Relaxed structures from a DFT study of the C vacancy at the Si core of the basal 30° Shockley partial in SiC (P63mc)

They can include metastable forms and reference structures, such as a clean host or a free molecule. Learned potentials proposed many of the starting structures, and made any amorphous part.

The defect in the perfect supercell (C447Si448, charge +1, net moment 1 μB), relaxed in r2SCAN:
895
Lattice="18.6574 -20.1532 -1.5388 18.6574 20.1532 1.5388 0 0 12.3107" pbc="T T T"
Si 17.694 -17.571 -0.01
C 17.753 -15.712 0.002
Si 15.968 -15.097 0
Si 21.314 -15.135 0.002
C 15.986 -13.219 0
C 21.315 -13.245 -0.006
Si 14.206 -12.588 0
Si 19.545 -12.595 0
Si 24.877 -12.598 0
C 14.213 -10.698 0
C 19.545 -10.704 0
C 24.876 -10.705 0
Si 10.659 -10.076 0
Si 15.99 -10.074 0
Si 21.323 -10.079 -0.001
Si 26.654 -10.079 0
C 10.661 -8.188 0
C 15.992 -8.188 0
C 21.323 -8.192 0
C 26.653 -8.19 0
Si 7.109 -7.56 0
Si 12.438 -7.556 0
Si 17.769 -7.557 0
Si 23.1 -7.56 0
Si 28.43 -7.558 0
C 7.11 -5.665 0
C 12.439 -5.663 0
C 17.77 -5.664 0
C 23.1 -5.665 0
C 28.431 -5.663 0
Si 5.335 -5.045 0
Si 10.663 -5.04 0
Si 15.993 -5.039 0
Si 21.324 -5.04 0
Si 26.653 -5.041 0
Si 31.985 -5.038 0
C 5.336 -3.155 0
C 10.664 -3.151 0
C 15.993 -3.151 0
C 21.324 -3.152 0
C 26.654 -3.152 0
C 31.987 -3.147 0
Si 3.563 -2.53 0
Si 8.888 -2.521 0
Si 14.217 -2.519 0
Si 19.547 -2.52 0
Si 24.877 -2.521 0
Si 30.207 -2.52 0
C 3.562 -0.632 0
C 8.887 -0.626 0
C 14.216 -0.625 0
C 19.547 -0.626 0
C 24.877 -0.626 0
C 30.209 -0.624 0
C 35.588 -0.571 0
Si 0.1 -0.052 0
Si 5.342 -0.008 0
Si 10.665 -0.002 0
Si 15.993 -0.001 0
Si 21.323 -0.002 0
Si 26.652 -0.002 0
Si 31.982 0.001 0
C 18.652 -18.264 1.482
Si 20.433 -17.634 1.537
C 15.097 -15.735 1.54
C 20.428 -15.746 1.54
Si 18.658 -15.106 1.547
C 13.323 -13.224 1.539
C 18.655 -13.225 1.539
C 23.985 -13.232 1.537
Si 16.877 -12.591 1.54
Si 22.209 -12.603 1.537
C 11.548 -10.7 1.539
C 16.879 -10.7 1.539
C 22.209 -10.709 1.537
Si 13.324 -10.074 1.539
Si 18.657 -10.076 1.539
Si 23.988 -10.08 1.538
C 7.997 -8.19 1.539
C 13.326 -8.188 1.539
C 18.658 -8.19 1.539
C 23.988 -8.192 1.539
C 29.319 -8.188 1.539
Si 9.773 -7.558 1.539
Si 15.103 -7.556 1.539
Si 20.435 -7.559 1.539
Si 25.765 -7.559 1.539
C 9.775 -5.664 1.539
C 15.104 -5.663 1.539
C 20.435 -5.665 1.539
C 25.765 -5.665 1.539
C 31.097 -5.661 1.539
Si 7.999 -5.042 1.539
Si 13.328 -5.039 1.539
Si 18.659 -5.039 1.539
Si 23.988 -5.041 1.539
Si 29.319 -5.04 1.539
C 7.999 -3.152 1.539
C 13.328 -3.151 1.539
C 18.659 -3.152 1.539
C 23.989 -3.152 1.539
C 29.321 -3.15 1.539
Si 6.225 -2.524 1.54
Si 11.552 -2.52 1.539
Si 16.882 -2.52 1.539
Si 22.212 -2.521 1.539
Si 27.542 -2.52 1.539
Si 32.875 -2.517 1.537
C 6.223 -0.628 1.54
C 11.551 -0.625 1.539
C 16.881 -0.625 1.539
C 22.212 -0.626 1.539
C 27.543 -0.625 1.539
C 32.883 -0.619 1.534
Si 8.002 -0.003 1.539
Si 13.329 -0.001 1.539
Si 18.658 -0.001 1.539
Si 23.988 -0.002 1.539
Si 29.317 -0.001 1.539
Si 34.657 0.004 1.541
C 7.997 1.886 1.539
C 13.327 1.888 1.539
C 18.657 1.887 1.539
C 23.987 1.887 1.539
C 29.314 1.888 1.54
C 34.626 1.892 1.531
Si 4.458 2.517 1.539
Si 9.776 2.518 1.539
Si 15.104 2.519 1.539
Si 20.434 2.518 1.539
Si 25.762 2.518 1.539
Si 31.084 2.523 1.54
C 4.436 4.406 1.537
C 9.772 4.413 1.539
C 15.103 4.414 1.539
C 20.433 4.413 1.539
C 25.763 4.413 1.539
C 31.09 4.416 1.54
Si 7.997 5.037 1.539
Si 13.327 5.037 1.539
Si 18.657 5.037 1.539
Si 23.985 5.037 1.539
Si 29.311 5.04 1.539
C 7.995 6.924 1.539
C 13.326 6.927 1.539
C 18.657 6.926 1.539
C 23.987 6.925 1.539
C 29.315 6.927 1.539
Si 11.55 7.557 1.539
Si 16.88 7.557 1.539
Si 22.21 7.556 1.539
Si 27.538 7.558 1.539
C 11.55 9.452 1.539
C 16.88 9.453 1.539
C 22.211 9.451 1.539
C 27.54 9.452 1.539
Si 13.327 10.076 1.539
Si 18.657 10.074 1.539
Si 23.988 10.073 1.539
C 13.328 11.966 1.539
C 18.658 11.965 1.539
C 23.989 11.963 1.539
Si 15.104 12.596 1.539
Si 20.436 12.591 1.539
C 15.106 14.495 1.539
C 20.438 14.488 1.539
Si 18.661 15.106 1.539
C 18.669 17.002 1.539
Si 16.901 17.643 1.539
C 0.915 -0.639 1.558
Si 2.691 -0.022 1.55
C 2.675 1.866 1.554
Si 17.758 -17.627 3.067
C 17.765 -15.739 3.075
Si 15.986 -15.109 3.078
Si 21.323 -15.116 3.08
C 15.989 -13.225 3.078
C 21.32 -13.231 3.077
Si 14.21 -12.592 3.078
Si 19.545 -12.594 3.079
Si 24.876 -12.598 3.077
C 14.214 -10.7 3.078
C 19.545 -10.703 3.078
C 24.875 -10.704 3.077
Si 10.659 -10.076 3.078
Si 15.99 -10.075 3.078
Si 21.323 -10.079 3.077
Si 26.653 -10.079 3.078
C 10.661 -8.189 3.078
C 15.992 -8.188 3.078
C 21.323 -8.192 3.077
C 26.654 -8.19 3.078
Si 7.109 -7.56 3.078
Si 12.438 -7.557 3.078
Si 17.769 -7.557 3.078
Si 23.1 -7.559 3.078
Si 28.431 -7.558 3.078
C 7.11 -5.665 3.078
C 12.439 -5.663 3.078
C 17.77 -5.664 3.078
C 23.101 -5.665 3.078
C 28.431 -5.663 3.078
Si 5.335 -5.044 3.078
Si 10.663 -5.04 3.078
Si 15.993 -5.039 3.078
Si 21.324 -5.04 3.078
Si 26.654 -5.04 3.078
Si 31.985 -5.038 3.077
C 5.336 -3.155 3.079
C 10.664 -3.151 3.078
C 15.993 -3.151 3.078
C 21.324 -3.152 3.078
C 26.655 -3.151 3.078
C 31.988 -3.147 3.076
Si 3.563 -2.528 3.082
Si 8.888 -2.521 3.078
Si 14.217 -2.519 3.078
Si 19.547 -2.52 3.078
Si 24.877 -2.521 3.078
Si 30.208 -2.519 3.077
C 3.565 -0.633 3.086
C 8.887 -0.626 3.078
C 14.216 -0.625 3.078
C 19.547 -0.626 3.078
C 24.877 -0.626 3.078
C 30.211 -0.624 3.076
C 35.542 -0.621 3.076
Si 5.341 -0.006 3.081
Si 10.665 -0.002 3.078
Si 15.993 -0.001 3.078
Si 21.323 -0.002 3.078
Si 26.652 -0.002 3.078
Si 31.985 0 3.076
C 5.332 1.883 3.08
C 10.662 1.887 3.078
C 15.992 1.888 3.078
C 21.322 1.887 3.078
C 26.652 1.887 3.078
C 31.979 1.889 3.077
Si 7.112 2.518 3.079
Si 12.44 2.519 3.078
Si 17.769 2.518 3.078
Si 23.098 2.518 3.078
Si 28.425 2.519 3.079
Si 33.746 2.529 3.087
C 7.105 4.411 3.077
C 12.438 4.414 3.078
C 17.768 4.414 3.078
C 23.098 4.413 3.078
C 28.427 4.414 3.078
Si 5.33 5.035 3.078
Si 10.662 5.037 3.078
Si 15.992 5.037 3.078
Si 21.321 5.036 3.078
Si 26.649 5.037 3.078
Si 31.973 5.043 3.079
C 10.661 6.926 3.078
C 15.991 6.927 3.078
C 21.322 6.926 3.078
C 26.651 6.926 3.078
Si 8.885 7.557 3.078
Si 14.215 7.557 3.078
Si 19.545 7.556 3.078
Si 24.874 7.556 3.078
Si 30.202 7.56 3.078
C 8.884 9.451 3.078
C 14.215 9.453 3.078
C 19.545 9.452 3.078
C 24.876 9.451 3.078
Si 10.662 10.076 3.078
Si 15.992 10.075 3.078
Si 21.323 10.073 3.078
Si 26.652 10.075 3.078
C 15.993 11.966 3.077
C 21.324 11.963 3.078
Si 12.439 12.596 3.078
Si 17.77 12.594 3.078
Si 23.102 12.591 3.078
C 17.771 14.492 3.078
C 23.103 14.487 3.078
Si 15.996 15.117 3.075
Si 21.328 15.105 3.079
C 16.001 17.017 3.072
C 21.332 16.997 3.079
Si 19.557 17.611 3.083
C 18.655 -18.264 4.617
Si 20.433 -17.634 4.617
C 15.102 -15.738 4.617
C 20.431 -15.742 4.616
Si 18.657 -15.114 4.616
C 13.324 -13.226 4.617
C 18.654 -13.229 4.616
C 23.986 -13.23 4.616
Si 16.878 -12.592 4.617
Si 22.211 -12.597 4.616
C 11.549 -10.701 4.617
C 16.879 -10.701 4.616
C 22.21 -10.705 4.616
Si 13.325 -10.075 4.617
Si 18.656 -10.076 4.617
Si 23.988 -10.079 4.616
C 7.996 -8.189 4.617
C 13.327 -8.188 4.617
C 18.657 -8.19 4.617
C 23.988 -8.191 4.616
C 29.319 -8.188 4.617
Si 9.773 -7.558 4.617
Si 15.103 -7.556 4.617
Si 20.435 -7.559 4.617
Si 25.765 -7.559 4.617
C 9.774 -5.663 4.617
C 15.105 -5.663 4.617
C 20.435 -5.665 4.616
C 25.766 -5.664 4.617
C 31.098 -5.661 4.616
Si 7.999 -5.041 4.617
Si 13.328 -5.039 4.617
Si 18.659 -5.04 4.616
Si 23.989 -5.041 4.617
Si 29.319 -5.039 4.616
C 7.999 -3.152 4.617
C 13.329 -3.151 4.617
C 18.659 -3.152 4.616
C 23.989 -3.152 4.617
C 29.321 -3.15 4.616
Si 6.225 -2.523 4.618
Si 11.553 -2.52 4.617
Si 16.882 -2.52 4.617
Si 22.212 -2.521 4.616
Si 27.542 -2.52 4.616
Si 32.873 -2.519 4.616
C 0.888 -0.619 4.614
C 6.224 -0.627 4.619
C 11.552 -0.625 4.617
C 16.881 -0.625 4.617
C 22.212 -0.626 4.617
C 27.544 -0.625 4.616
C 32.875 -0.622 4.615
Si 2.668 -0.004 4.617
Si 8.001 -0.003 4.618
Si 13.329 -0.001 4.616
Si 18.658 -0.001 4.617
Si 23.988 -0.002 4.617
Si 29.319 -0.001 4.616
Si 34.648 -0.001 4.617
C 2.658 1.885 4.614
C 7.996 1.886 4.617
C 13.327 1.888 4.617
C 18.657 1.887 4.617
C 23.987 1.887 4.617
C 29.317 1.888 4.617
C 34.648 1.89 4.612
Si 4.441 2.517 4.616
Si 9.775 2.519 4.617
Si 15.104 2.519 4.617
Si 20.434 2.518 4.617
Si 25.762 2.518 4.617
Si 31.09 2.521 4.618
C 4.439 4.41 4.616
C 9.771 4.413 4.617
C 15.103 4.414 4.617
C 20.433 4.413 4.617
C 25.763 4.413 4.617
C 31.092 4.415 4.617
Si 7.996 5.037 4.617
Si 13.327 5.038 4.617
Si 18.657 5.037 4.617
Si 23.985 5.037 4.617
Si 29.313 5.039 4.617
C 7.994 6.924 4.616
C 13.326 6.927 4.617
C 18.657 6.926 4.617
C 23.986 6.925 4.617
C 29.316 6.927 4.617
Si 11.55 7.557 4.617
Si 16.88 7.557 4.617
Si 22.21 7.556 4.617
Si 27.538 7.557 4.617
C 11.55 9.453 4.617
C 16.88 9.453 4.617
C 22.211 9.451 4.617
C 27.541 9.452 4.617
Si 13.327 10.076 4.617
Si 18.657 10.074 4.617
Si 23.988 10.074 4.617
C 13.328 11.967 4.616
C 18.658 11.965 4.617
C 23.989 11.963 4.617
Si 15.105 12.597 4.616
Si 20.435 12.592 4.617
C 15.107 14.496 4.614
C 20.436 14.489 4.617
Si 18.659 15.109 4.618
C 18.659 17.002 4.618
Si 16.883 17.634 4.618
Si 18.656 20.148 4.613
Si 17.758 -17.627 6.166
C 17.765 -15.739 6.158
Si 15.986 -15.109 6.155
Si 21.323 -15.116 6.153
C 15.989 -13.225 6.155
C 21.32 -13.231 6.156
Si 14.21 -12.592 6.155
Si 19.545 -12.594 6.154
Si 24.876 -12.598 6.156
C 14.214 -10.7 6.155
C 19.545 -10.703 6.155
C 24.875 -10.704 6.156
Si 10.659 -10.076 6.155
Si 15.99 -10.075 6.155
Si 21.323 -10.079 6.156
Si 26.654 -10.079 6.156
C 10.662 -8.189 6.155
C 15.992 -8.188 6.155
C 21.323 -8.192 6.156
C 26.654 -8.19 6.155
Si 7.108 -7.559 6.155
Si 12.438 -7.557 6.155
Si 17.769 -7.557 6.155
Si 23.1 -7.559 6.155
Si 28.431 -7.558 6.155
C 7.109 -5.664 6.155
C 12.44 -5.663 6.155
C 17.77 -5.664 6.155
C 23.101 -5.665 6.155
C 28.432 -5.663 6.155
Si 5.333 -5.042 6.155
Si 10.663 -5.04 6.155
Si 15.993 -5.039 6.155
Si 21.324 -5.04 6.155
Si 26.654 -5.04 6.155
Si 31.985 -5.039 6.155
C 5.333 -3.152 6.155
C 10.664 -3.151 6.155
C 15.993 -3.151 6.155
C 21.324 -3.152 6.155
C 26.655 -3.151 6.155
C 31.987 -3.148 6.155
Si 3.558 -2.523 6.155
Si 8.889 -2.521 6.155
Si 14.217 -2.519 6.155
Si 19.547 -2.52 6.155
Si 24.877 -2.521 6.155
Si 30.208 -2.52 6.155
C 3.554 -0.626 6.155
C 8.888 -0.626 6.155
C 14.216 -0.625 6.155
C 19.547 -0.626 6.155
C 24.878 -0.626 6.155
C 30.209 -0.624 6.155
C 35.539 -0.622 6.155
Si -0.001 -0.002 6.155
Si 5.334 -0.004 6.155
Si 10.665 -0.001 6.155
Si 15.993 -0.001 6.155
Si 21.323 -0.002 6.155
Si 26.653 -0.002 6.155
Si 31.983 0 6.155
C 5.326 1.885 6.155
C 10.662 1.887 6.155
C 15.992 1.888 6.155
C 21.322 1.887 6.155
C 26.652 1.887 6.155
C 31.985 1.889 6.155
Si 7.108 2.518 6.155
Si 12.44 2.519 6.155
Si 17.769 2.519 6.155
Si 23.098 2.518 6.155
Si 28.426 2.519 6.155
Si 33.757 2.523 6.155
C 7.105 4.412 6.155
C 12.437 4.414 6.155
C 17.768 4.414 6.155
C 23.098 4.413 6.155
C 28.427 4.414 6.155
Si 5.331 5.036 6.155
Si 10.661 5.037 6.155
Si 15.992 5.037 6.155
Si 21.321 5.036 6.155
Si 26.649 5.037 6.155
Si 31.979 5.041 6.155
C 10.66 6.926 6.155
C 15.991 6.927 6.155
C 21.322 6.926 6.155
C 26.651 6.926 6.155
Si 8.884 7.557 6.155
Si 14.215 7.557 6.155
Si 19.545 7.556 6.155
Si 24.874 7.556 6.155
Si 30.203 7.559 6.155
C 8.884 9.451 6.155
C 14.215 9.453 6.155
C 19.545 9.452 6.155
C 24.876 9.451 6.155
Si 10.662 10.076 6.155
Si 15.992 10.076 6.155
Si 21.322 10.074 6.155
Si 26.652 10.075 6.155
C 15.992 11.967 6.155
C 21.323 11.964 6.156
Si 12.439 12.596 6.155
Si 17.769 12.594 6.156
Si 23.1 12.593 6.156
C 17.77 14.491 6.156
C 23.101 14.489 6.155
Si 15.994 15.114 6.155
Si 21.325 15.11 6.156
C 15.995 17.006 6.155
C 21.324 17.002 6.156
Si 19.549 17.633 6.156
Si 20.433 -17.634 7.696
C 15.097 -15.735 7.693
C 20.428 -15.746 7.692
Si 18.658 -15.106 7.686
C 13.323 -13.224 7.694
C 18.655 -13.225 7.694
C 23.985 -13.232 7.695
Si 16.877 -12.591 7.693
Si 22.209 -12.603 7.696
C 11.548 -10.7 7.694
C 16.879 -10.7 7.694
C 22.209 -10.709 7.696
Si 13.324 -10.074 7.694
Si 18.657 -10.076 7.694
Si 23.988 -10.08 7.695
C 7.996 -8.189 7.694
C 13.327 -8.188 7.694
C 18.658 -8.19 7.694
C 23.988 -8.192 7.694
C 29.319 -8.188 7.694
Si 9.773 -7.558 7.694
Si 15.103 -7.556 7.694
Si 20.435 -7.559 7.694
Si 25.765 -7.559 7.694
C 9.774 -5.663 7.694
C 15.105 -5.663 7.694
C 20.435 -5.665 7.694
C 25.766 -5.665 7.694
C 31.098 -5.661 7.695
Si 7.999 -5.041 7.694
Si 13.328 -5.039 7.694
Si 18.659 -5.039 7.694
Si 23.989 -5.041 7.694
Si 29.319 -5.039 7.695
C 7.999 -3.152 7.694
C 13.329 -3.151 7.694
C 18.659 -3.152 7.694
C 23.989 -3.152 7.694
C 29.321 -3.15 7.695
Si 6.225 -2.523 7.693
Si 11.553 -2.52 7.694
Si 16.882 -2.52 7.694
Si 22.212 -2.521 7.694
Si 27.542 -2.52 7.694
Si 32.873 -2.519 7.695
C 0.888 -0.619 7.697
C 6.224 -0.627 7.692
C 11.552 -0.625 7.694
C 16.881 -0.625 7.694
C 22.212 -0.626 7.694
C 27.544 -0.625 7.695
C 32.875 -0.622 7.695
Si 2.668 -0.004 7.694
Si 8.001 -0.003 7.693
Si 13.329 -0.001 7.694
Si 18.658 -0.001 7.694
Si 23.988 -0.002 7.694
Si 29.319 -0.001 7.695
Si 34.648 -0.001 7.694
C 2.658 1.885 7.697
C 7.996 1.886 7.693
C 13.327 1.888 7.694
C 18.657 1.887 7.694
C 23.987 1.887 7.694
C 29.317 1.888 7.694
C 34.648 1.89 7.699
Si 4.441 2.517 7.695
Si 9.775 2.519 7.694
Si 15.104 2.519 7.694
Si 20.434 2.518 7.694
Si 25.762 2.518 7.694
Si 31.09 2.521 7.692
C 4.439 4.41 7.695
C 9.771 4.413 7.694
C 15.103 4.414 7.694
C 20.433 4.413 7.694
C 25.763 4.413 7.694
C 31.092 4.415 7.693
Si 7.996 5.037 7.694
Si 13.327 5.038 7.694
Si 18.657 5.037 7.694
Si 23.985 5.037 7.694
Si 29.313 5.039 7.694
C 7.994 6.924 7.694
C 13.326 6.927 7.694
C 18.656 6.926 7.694
C 23.986 6.925 7.694
C 29.316 6.927 7.694
Si 11.55 7.557 7.694
Si 16.88 7.557 7.694
Si 22.21 7.556 7.694
Si 27.538 7.557 7.694
C 11.55 9.452 7.694
C 16.88 9.453 7.694
C 22.211 9.451 7.694
C 27.541 9.452 7.694
Si 13.327 10.076 7.694
Si 18.657 10.074 7.694
Si 23.987 10.074 7.694
C 13.327 11.966 7.694
C 18.658 11.965 7.694
C 23.988 11.964 7.694
Si 15.104 12.596 7.694
Si 20.435 12.593 7.694
C 15.105 14.493 7.694
C 20.435 14.49 7.694
Si 18.66 15.113 7.694
C 18.66 17.006 7.694
Si 16.882 17.634 7.694
C 18.653 -18.264 7.751
Si 17.694 -17.571 9.242
C 17.753 -15.712 9.231
Si 15.968 -15.097 9.233
Si 21.314 -15.135 9.231
C 15.986 -13.219 9.233
C 21.315 -13.245 9.239
Si 14.206 -12.588 9.233
Si 19.545 -12.595 9.233
Si 24.877 -12.598 9.233
C 14.213 -10.698 9.233
C 19.545 -10.704 9.233
C 24.876 -10.705 9.233
Si 10.659 -10.076 9.233
Si 15.99 -10.074 9.233
Si 21.323 -10.079 9.234
Si 26.654 -10.079 9.233
C 10.661 -8.188 9.233
C 15.992 -8.188 9.233
C 21.323 -8.192 9.233
C 26.654 -8.19 9.233
Si 7.109 -7.56 9.233
Si 12.438 -7.556 9.233
Si 17.769 -7.557 9.233
Si 23.1 -7.56 9.233
Si 28.431 -7.558 9.233
C 7.11 -5.665 9.233
C 12.439 -5.663 9.233
C 17.77 -5.664 9.233
C 23.1 -5.665 9.233
C 28.431 -5.663 9.233
Si 5.335 -5.044 9.232
Si 10.663 -5.04 9.233
Si 15.993 -5.039 9.233
Si 21.324 -5.04 9.233
Si 26.654 -5.041 9.233
Si 31.985 -5.038 9.234
C 5.336 -3.155 9.232
C 10.664 -3.151 9.233
C 15.993 -3.151 9.233
C 21.324 -3.152 9.233
C 26.655 -3.152 9.233
C 31.988 -3.147 9.235
Si 3.563 -2.528 9.229
Si 8.888 -2.521 9.233
Si 14.217 -2.519 9.233
Si 19.547 -2.52 9.233
Si 24.877 -2.521 9.233
Si 30.208 -2.519 9.234
C 3.565 -0.633 9.225
C 8.887 -0.626 9.232
C 14.216 -0.625 9.233
C 19.547 -0.626 9.233
C 24.877 -0.626 9.233
C 30.211 -0.624 9.235
C 35.542 -0.621 9.235
Si 5.341 -0.006 9.23
Si 10.665 -0.002 9.233
Si 15.993 -0.001 9.233
Si 21.323 -0.002 9.233
Si 26.652 -0.002 9.233
Si 31.985 0 9.234
C 5.332 1.883 9.231
C 10.662 1.887 9.233
C 15.992 1.888 9.233
C 21.322 1.887 9.233
C 26.652 1.887 9.233
C 31.979 1.889 9.234
Si 7.112 2.518 9.232
Si 12.44 2.519 9.233
Si 17.769 2.519 9.233
Si 23.098 2.518 9.233
Si 28.425 2.519 9.232
Si 33.746 2.529 9.224
C 7.105 4.411 9.234
C 12.438 4.414 9.233
C 17.768 4.414 9.233
C 23.098 4.413 9.233
C 28.427 4.414 9.232
Si 5.33 5.035 9.233
Si 10.662 5.037 9.233
Si 15.992 5.037 9.233
Si 21.321 5.036 9.233
Si 26.649 5.037 9.233
Si 31.973 5.043 9.232
C 10.661 6.926 9.233
C 15.991 6.927 9.233
C 21.322 6.926 9.233
C 26.651 6.926 9.233
Si 8.885 7.557 9.233
Si 14.215 7.557 9.233
Si 19.545 7.556 9.233
Si 24.874 7.556 9.233
Si 30.202 7.56 9.233
C 8.884 9.451 9.233
C 14.215 9.453 9.233
C 19.545 9.452 9.233
C 24.876 9.451 9.233
Si 10.662 10.076 9.233
Si 15.992 10.076 9.233
Si 21.322 10.074 9.233
Si 26.652 10.075 9.233
C 15.992 11.967 9.233
C 21.323 11.964 9.233
Si 12.439 12.596 9.233
Si 17.769 12.594 9.233
Si 23.1 12.593 9.233
C 17.77 14.491 9.232
C 23.101 14.489 9.233
Si 15.994 15.114 9.233
Si 21.325 15.11 9.232
C 15.995 17.006 9.234
C 21.324 17.002 9.232
Si 19.549 17.633 9.233
Si 20.484 -17.714 10.772
C 20.401 -15.801 10.772
C 15.093 -15.733 10.772
Si 18.648 -15.107 10.772
C 13.321 -13.223 10.772
C 18.656 -13.229 10.772
C 23.986 -13.232 10.772
Si 16.876 -12.59 10.772
Si 22.21 -12.603 10.772
C 11.548 -10.7 10.772
C 16.88 -10.7 10.772
C 22.209 -10.709 10.772
Si 13.323 -10.073 10.772
Si 18.657 -10.076 10.772
Si 23.988 -10.08 10.772
C 7.997 -8.19 10.772
C 13.326 -8.187 10.772
C 18.658 -8.19 10.772
C 23.988 -8.192 10.772
C 29.319 -8.188 10.772
Si 9.773 -7.558 10.772
Si 15.103 -7.556 10.772
Si 20.435 -7.559 10.772
Si 25.765 -7.559 10.772
C 9.775 -5.664 10.772
C 15.105 -5.663 10.772
C 20.435 -5.665 10.772
C 25.765 -5.665 10.772
C 31.097 -5.661 10.772
Si 7.999 -5.042 10.772
Si 13.328 -5.039 10.772
Si 18.658 -5.039 10.772
Si 23.988 -5.041 10.772
Si 29.319 -5.04 10.772
C 7.999 -3.152 10.772
C 13.328 -3.151 10.772
C 18.659 -3.152 10.772
C 23.989 -3.152 10.772
C 29.321 -3.15 10.772
Si 6.225 -2.524 10.771
Si 11.552 -2.52 10.772
Si 16.882 -2.52 10.772
Si 22.212 -2.521 10.772
Si 27.542 -2.52 10.772
Si 32.875 -2.517 10.774
C 0.915 -0.639 10.753
C 6.223 -0.628 10.771
C 11.551 -0.625 10.772
C 16.881 -0.625 10.772
C 22.212 -0.626 10.772
C 27.543 -0.625 10.772
C 32.883 -0.619 10.777
Si 2.691 -0.022 10.761
Si 8.002 -0.003 10.771
Si 13.329 -0.001 10.772
Si 18.658 -0.001 10.772
Si 23.988 -0.002 10.772
Si 29.317 -0.001 10.772
Si 34.657 0.004 10.77
C 2.675 1.866 10.757
C 7.997 1.886 10.771
C 13.327 1.888 10.772
C 18.657 1.887 10.772
C 23.987 1.887 10.772
C 29.314 1.888 10.771
C 34.627 1.892 10.78
Si 4.458 2.517 10.772
Si 9.776 2.518 10.772
Si 15.104 2.519 10.772
Si 20.434 2.518 10.772
Si 25.762 2.518 10.772
Si 31.084 2.523 10.771
C 4.436 4.406 10.774
C 9.772 4.413 10.772
C 15.103 4.414 10.772
C 20.433 4.413 10.772
C 25.763 4.413 10.772
C 31.09 4.416 10.771
Si 7.997 5.037 10.772
Si 13.327 5.037 10.772
Si 18.657 5.037 10.772
Si 23.985 5.037 10.772
Si 29.311 5.04 10.771
C 7.995 6.924 10.772
C 13.326 6.927 10.772
C 18.657 6.926 10.772
C 23.986 6.925 10.772
C 29.315 6.927 10.772
Si 11.55 7.557 10.772
Si 16.88 7.557 10.772
Si 22.21 7.556 10.772
Si 27.538 7.558 10.772
C 11.55 9.453 10.772
C 16.88 9.453 10.772
C 22.211 9.451 10.772
C 27.54 9.452 10.772
Si 13.327 10.076 10.772
Si 18.657 10.074 10.772
Si 23.988 10.074 10.772
C 13.328 11.967 10.772
C 18.658 11.965 10.772
C 23.989 11.963 10.771
Si 15.105 12.597 10.773
Si 20.435 12.592 10.771
C 15.107 14.496 10.774
C 20.436 14.489 10.772
Si 18.659 15.109 10.77
C 18.659 17.002 10.771
Si 16.883 17.634 10.771
Si 18.656 20.148 10.776
C 5.334 1.882 12.311
C 10.662 1.887 12.311
C 15.992 1.888 12.311
C 21.322 1.887 12.311
C 26.651 1.887 12.311
C 31.97 1.891 12.311
Si 7.114 2.517 12.311
Si 12.44 2.519 12.311
Si 17.769 2.518 12.311
Si 23.098 2.518 12.311
Si 28.425 2.52 12.311
Si 33.73 2.53 12.311
C 7.105 4.411 12.311
C 12.438 4.414 12.311
C 17.768 4.414 12.311
C 23.098 4.413 12.311
C 28.427 4.414 12.311
Si 5.331 5.036 12.311
Si 10.662 5.037 12.311
Si 15.992 5.037 12.311
Si 21.321 5.036 12.311
Si 26.649 5.038 12.311
Si 31.969 5.045 12.311
C 10.661 6.926 12.311
C 15.991 6.927 12.311
C 21.322 6.926 12.311
C 26.651 6.926 12.311
Si 8.885 7.557 12.311
Si 14.215 7.557 12.311
Si 19.545 7.556 12.311
Si 24.874 7.556 12.311
Si 30.2 7.561 12.311
C 8.884 9.451 12.311
C 14.215 9.453 12.311
C 19.545 9.452 12.311
C 24.876 9.451 12.311
Si 10.662 10.076 12.311
Si 15.992 10.075 12.311
Si 21.323 10.073 12.31
Si 26.652 10.075 12.311
C 15.993 11.966 12.311
C 21.324 11.963 12.31
Si 12.439 12.596 12.311
Si 17.77 12.594 12.311
Si 23.102 12.591 12.311
C 17.771 14.492 12.311
C 23.103 14.487 12.31
Si 15.996 15.117 12.314
Si 21.328 15.105 12.31
C 16.001 17.017 12.316
C 21.332 16.997 12.309
Si 19.557 17.611 12.305
